Relaxed structures from a DFT study of an ordered monolayer of the alcohol C4H10O (R-OH → RO* + ½ H2, R = butyl) on bare Cu(111)

They can include metastable forms, forms that only their symmetry keeps from distorting, and reference structures, such as a clean host or a free molecule. Many lattices were held, and may come from another functional. Learned potentials proposed many of the starting structures, and made any amorphous part.

A slab (8 C, 28 Cu, 18 H and 2 O atoms), relaxed in rev-vdW-DF2 with the first 14 atoms held:
56
Lattice="-6.2938 6.5407 0 -3.7763 -2.1802 0 0 0 30" pbc="T T F"
Cu -3.776 -0.727 1
Cu -1.259 -0.727 1
Cu -5.035 1.453 1
Cu -2.518 1.453 1
Cu -8.811 3.634 1
Cu -6.294 3.634 1
Cu -3.776 3.634 1
Cu -2.518 -1.453 3.055
Cu -6.294 0.727 3.055
Cu -3.776 0.727 3.055
Cu -1.259 0.727 3.055
Cu -7.553 2.907 3.055
Cu -5.035 2.907 3.055
Cu -6.294 5.087 3.055
Cu -0.009 0.006 5.118
Cu -5.035 4.346 5.115
Cu -5.037 0.005 5.173
Cu -2.523 -0.005 5.166
Cu -6.295 2.172 5.17
Cu -3.769 2.163 5.161
Cu -7.525 4.369 5.17
Cu -8.803 3.63 7.132
Cu -3.74 -0.732 7.214
Cu -3.777 3.636 7.183
Cu -5.039 1.411 7.267
Cu -2.552 1.461 7.256
Cu -6.335 3.663 7.28
Cu -7.54 5.764 7.254
O -1.199 0.705 8.653
O -5.052 2.955 8.678
H -8.019 2.313 9.799
C -0.85 0.544 10.03
C -4.663 3.481 9.956
H -9.937 4.391 10.085
H -3.851 0.36 10.224
H -3.849 2.846 10.359
H -1.597 -0.119 10.513
H -6.653 4.097 10.491
H -5.546 0.189 10.707
C -4.557 -0.304 10.761
C -5.8 3.569 10.961
H -6.152 2.556 11.225
H -8.808 3.16 11.92
H -3.119 -0.934 12.249
C -4.127 -0.479 12.22
C -5.346 4.323 12.215
H -3.446 1.569 12.539
H -4.443 3.835 12.626
H -1.022 0.977 12.717
H -7.319 4.914 12.931
C -4.119 0.831 13.007
H -5.127 1.277 13.043
C -6.409 4.416 13.306
H -6.703 3.418 13.669
H -3.782 0.679 14.044
H -6.046 4.995 14.17

A slab (8 C, 28 Cu, 18 H and 2 O atoms), relaxed in rev-vdW-DF2 with the first 14 atoms held:
56
Lattice="-6.2938 6.5407 0 -3.7763 -2.1802 0 0 0 30" pbc="T T F"
Cu -3.776 -0.727 1
Cu -1.259 -0.727 1
Cu -5.035 1.453 1
Cu -2.518 1.453 1
Cu -8.811 3.634 1
Cu -6.294 3.634 1
Cu -3.776 3.634 1
Cu -2.518 -1.453 3.055
Cu -6.294 0.727 3.055
Cu -3.776 0.727 3.055
Cu -1.259 0.727 3.055
Cu -7.553 2.907 3.055
Cu -5.035 2.907 3.055
Cu -6.294 5.087 3.055
Cu -5.024 -0.019 5.12
Cu -6.314 2.184 5.147
Cu -5.034 4.356 5.131
Cu -2.524 -0.008 5.167
Cu -3.758 2.187 5.154
Cu -7.549 4.363 5.189
Cu -6.301 6.531 5.159
Cu -5.039 1.437 7.134
Cu -3.759 -0.714 7.233
Cu -2.564 1.477 7.227
Cu -8.809 3.638 7.22
Cu -6.294 3.633 7.221
Cu -3.742 3.621 7.275
Cu -7.561 5.76 7.274
O -1.289 0.741 8.633
O -5.034 4.067 8.758
H -5.272 2.182 9.616
C -5.281 3.257 9.914
C -1.544 0.861 10.037
H -2.641 0.925 10.192
H -6.301 3.476 10.282
H -4.88 -0.367 10.395
H -7.715 5.295 10.418
H -3.253 3.288 10.644
H -6.188 6.165 10.671
C -0.988 -0.312 10.828
C -4.272 3.466 11.032
H -8.085 2.34 11.366
H -4.471 1.481 11.856
C -4.569 2.527 12.205
C -1.32 -0.185 12.317
H -2.416 -0.082 12.435
H -5.625 2.646 12.5
H -0.883 0.752 12.711
H -7.55 4.227 12.782
H -6.025 5.084 13.107
H -2.616 2.58 13.185
C -7.122 5.174 13.152
C -3.678 2.74 13.427
H -3.78 3.766 13.82
H -3.946 2.045 14.239
H -7.408 5.281 14.21

A slab (8 C, 28 Cu, 18 H and 2 O atoms), relaxed in rev-vdW-DF2 with the first 14 atoms held:
56
Lattice="-6.2938 6.5407 0 -3.7763 -2.1802 0 0 0 30" pbc="T T F"
Cu -3.776 -0.727 1
Cu -1.259 -0.727 1
Cu -5.035 1.453 1
Cu -2.518 1.453 1
Cu -8.811 3.634 1
Cu -6.294 3.634 1
Cu -3.776 3.634 1
Cu -2.518 -1.453 3.055
Cu -6.294 0.727 3.055
Cu -3.776 0.727 3.055
Cu -1.259 0.727 3.055
Cu -7.553 2.907 3.055
Cu -5.035 2.907 3.055
Cu -6.294 5.087 3.055
Cu -5.027 -0.001 5.126
Cu -2.532 0.008 5.145
Cu -7.553 4.34 5.149
Cu -5.032 4.368 5.136
Cu -6.298 2.173 5.174
Cu -3.786 2.182 5.169
Cu -10.06 4.363 5.16
Cu -2.517 1.445 7.177
Cu -5.04 1.471 7.247
Cu -6.3 3.647 7.193
Cu -7.566 5.801 7.16
Cu -3.748 -0.755 7.273
Cu -3.763 3.619 7.251
Cu -8.822 3.674 7.302
O -5.056 -0.036 8.685
O -5.027 4.326 8.7
H -1.968 0.552 9.815
C -1.738 1.63 9.943
H -5.723 2.895 10.022
C -5.559 3.991 9.989
H -6.551 4.478 10.095
H -2.689 2.137 10.203
H -3.543 -0.833 10.747
H -7.433 1.776 11.001
C -4.506 -0.392 11.069
C -4.661 4.397 11.149
H -8.308 3.315 11.156
H -4.321 0.681 11.265
H -1.437 0.029 12.092
C -1.227 1.087 12.336
H -5.453 2.831 12.403
C -5.251 3.916 12.477
H -2.197 1.525 12.638
H -6.235 4.398 12.631
H -3.063 -1.496 13.247
C -4.029 -1.034 13.511
H -7.165 1.486 13.586
C -4.361 4.177 13.692
H -3.827 0.006 13.815
H -7.934 3.072 13.823
H -0.653 0.611 14.387
H -4.834 3.811 14.617

A slab (4 C, 16 Cu, 9 H and 1 O atoms), relaxed in rev-vdW-DF2 with the first 8 atoms held:
30
Lattice="-2.5175 4.3604 0 -3.7763 -2.1802 0 0 0 30" pbc="T T F"
Cu -3.776 -0.727 1
Cu -1.259 -0.727 1
Cu -5.035 1.453 1
Cu -2.518 1.453 1
Cu -2.517 -1.454 3.055
Cu -3.776 0.727 3.055
Cu -1.259 0.727 3.055
Cu -2.517 2.907 3.055
Cu -3.776 -2.168 5.123
Cu -5.023 -0.003 5.121
Cu -2.511 0.004 5.164
Cu -3.743 2.201 5.173
Cu -5.018 1.465 7.141
Cu -3.739 -0.705 7.194
Cu -2.548 1.493 7.264
Cu -3.76 3.588 7.276
O -1.217 0.768 8.623
C -1.039 0.956 10.03
H -5.322 2.388 9.979
H -4.565 -0.16 10.209
H -2.003 0.747 10.54
H -2.759 3.366 10.467
C -3.719 -2.116 10.591
C -3.418 -1.806 12.06
H -3.108 -0.749 12.146
H -3.92 1.724 12.072
H -0.57 0.279 12.655
H -5.169 0.603 12.665
C -4.854 1.658 12.658
H -4.62 1.945 13.695

A slab (4 C, 16 Cu, 9 H and 1 O atoms), relaxed in rev-vdW-DF2 with the first 8 atoms held:
30
Lattice="5.035 0 0 2.5175 4.3604 0 0 0 30" pbc="T T F"
Cu 2.518 1.453 1
Cu 5.035 1.453 1
Cu 3.776 3.634 1
Cu 6.294 3.634 1
Cu 1.259 0.727 3.055
Cu 3.776 0.727 3.055
Cu 2.518 2.907 3.055
Cu 5.035 2.907 3.055
Cu 0.011 0.006 5.121
Cu 2.51 0.004 5.111
Cu 1.257 2.17 5.113
Cu 3.78 2.181 5.193
Cu 6.295 3.632 7.103
Cu 2.544 1.471 7.216
Cu 3.78 3.595 7.247
Cu 5 1.47 7.261
O 1.286 0.726 8.636
C 1.519 0.785 10.045
H 6.642 2.928 10.025
H 2.594 0.594 10.228
H 5.067 2.274 10.514
H 3.466 4.332 10.537
C 6.16 2.133 10.63
C 1.535 2.268 12.1
H 4.058 0.086 12.166
H 2.632 2.154 12.179
H 1.101 1.435 12.683
C 6.148 3.596 12.723
H 5.052 3.711 12.71
H 6.482 3.678 13.77

A slab (4 C, 16 Cu, 9 H and 1 O atoms), relaxed in rev-vdW-DF2 with the first 8 atoms held:
30
Lattice="5.035 0 0 2.5175 4.3604 0 0 0 30" pbc="T T F"
Cu 2.518 1.453 1
Cu 5.035 1.453 1
Cu 3.776 3.634 1
Cu 6.294 3.634 1
Cu 1.259 0.727 3.055
Cu 3.776 0.727 3.055
Cu 2.518 2.907 3.055
Cu 5.035 2.907 3.055
Cu 1.265 2.183 5.131
Cu 3.764 2.184 5.141
Cu 2.518 4.344 5.139
Cu 5.032 4.353 5.118
Cu 5.036 1.445 7.124
Cu 2.51 1.468 7.213
Cu 6.321 3.615 7.229
Cu 3.75 3.604 7.258
O 2.546 0.011 8.653
H 2.011 3.354 10.039
C 2.772 0.221 10.05
H 3.283 1.196 10.179
H 1.791 0.292 10.562
H 5.594 2.521 10.631
C 6.142 3.483 10.669
H 4.587 0.423 12.093
C 6.549 3.826 12.105
H 3.28 2.547 12.189
H 5.644 4.008 12.715
C 2.371 2.756 12.777
H 1.818 1.808 12.88
H 2.686 3.072 13.784

A slab (4 C, 20 Cu, 9 H and 1 O atoms), relaxed in rev-vdW-DF2 with the first 10 atoms held:
34
Lattice="-5.035 4.3604 0 -3.7763 -2.1802 0 0 0 30" pbc="T T F"
Cu -3.776 -0.727 1
Cu -1.259 -0.727 1
Cu -7.552 1.453 1
Cu -5.035 1.453 1
Cu -2.518 1.453 1
Cu -2.518 -1.453 3.055
Cu -6.294 0.727 3.055
Cu -3.776 0.727 3.055
Cu -1.259 0.727 3.055
Cu -5.035 2.907 3.055
Cu -5.047 -0.019 5.137
Cu -2.522 0.001 5.147
Cu -6.298 2.15 5.132
Cu -5.02 4.327 5.143
Cu -3.781 2.155 5.191
Cu -3.768 -0.761 7.187
Cu -5.013 1.443 7.212
Cu -6.298 3.622 7.181
Cu -2.507 1.348 7.306
Cu -7.612 1.476 7.283
O -6.279 0.719 8.626
H -5.623 2.955 9.853
C -6.147 0.883 10.044
H -7.347 2.664 10.131
H -5.143 0.521 10.346
C -6.334 2.339 10.442
H -3.123 2.421 10.546
H -0.632 0.363 11.702
C -6.132 2.604 11.934
H -2.343 0.031 12.049
H -5.111 2.295 12.228
C -1.312 -0.282 12.284
H -6.825 1.976 12.523
H -1.134 -0.086 13.352

A slab (4 C, 20 Cu, 9 H and 1 O atoms), relaxed in rev-vdW-DF2 with the first 10 atoms held:
34
Lattice="-5.035 4.3604 0 -3.7763 -2.1802 0 0 0 30" pbc="T T F"
Cu -3.776 -0.727 1
Cu -1.259 -0.727 1
Cu -7.552 1.453 1
Cu -5.035 1.453 1
Cu -2.518 1.453 1
Cu -2.518 -1.453 3.055
Cu -6.294 0.727 3.055
Cu -3.776 0.727 3.055
Cu -1.259 0.727 3.055
Cu -5.035 2.907 3.055
Cu -2.516 0.007 5.134
Cu -5.018 4.338 5.125
Cu -5.048 -0.009 5.173
Cu -6.295 2.155 5.159
Cu -3.783 2.154 5.156
Cu -3.764 -0.757 7.188
Cu -1.27 -0.727 7.183
Cu -5.055 1.433 7.257
Cu -2.468 1.411 7.292
Cu -7.56 1.484 7.253
O -3.779 2.186 8.669
H -2.719 -0.167 9.781
C -3.702 2.563 10.052
H -6.574 1.011 10.18
H -4.581 3.194 10.291
H -1.565 0.929 10.535
C -2.508 0.38 10.721
H -4.607 0.835 10.981
C -3.64 1.371 10.998
H -6.568 3.006 11.637
C -2.318 -0.616 11.865
H -3.533 1.782 12.022
H -3.25 -1.172 12.067
H -2.032 -0.099 12.796

A slab (4 C, 20 Cu, 9 H and 1 O atoms), relaxed in rev-vdW-DF2 with the first 10 atoms held:
34
Lattice="-5.035 4.3604 0 -3.7763 -2.1802 0 0 0 30" pbc="T T F"
Cu -3.776 -0.727 1
Cu -1.259 -0.727 1
Cu -7.552 1.453 1
Cu -5.035 1.453 1
Cu -2.518 1.453 1
Cu -2.518 -1.453 3.055
Cu -6.294 0.727 3.055
Cu -3.776 0.727 3.055
Cu -1.259 0.727 3.055
Cu -5.035 2.907 3.055
Cu -0.007 -0.002 5.135
Cu -6.283 2.151 5.126
Cu -5.041 -0.027 5.155
Cu -2.538 -0.019 5.167
Cu -3.784 2.148 5.157
Cu -7.568 1.444 7.183
Cu -2.534 1.413 7.221
Cu -6.29 3.59 7.192
Cu -3.73 -0.794 7.312
Cu -5.042 1.49 7.274
O -5.089 0.006 8.648
C -5.46 0.116 10.031
H -3.596 -2.006 10.063
H -2.334 0.256 10.087
H -6.453 0.605 10.075
H -4.732 0.778 10.535
C -1.735 0.941 10.718
C -4.144 -1.852 11.014
H -6.088 2.63 11.203
H -3.551 -1.132 11.604
H -2.291 1.064 11.669
C -5.504 3.369 11.774
H -4.509 2.937 11.97
H -6.004 3.51 12.747
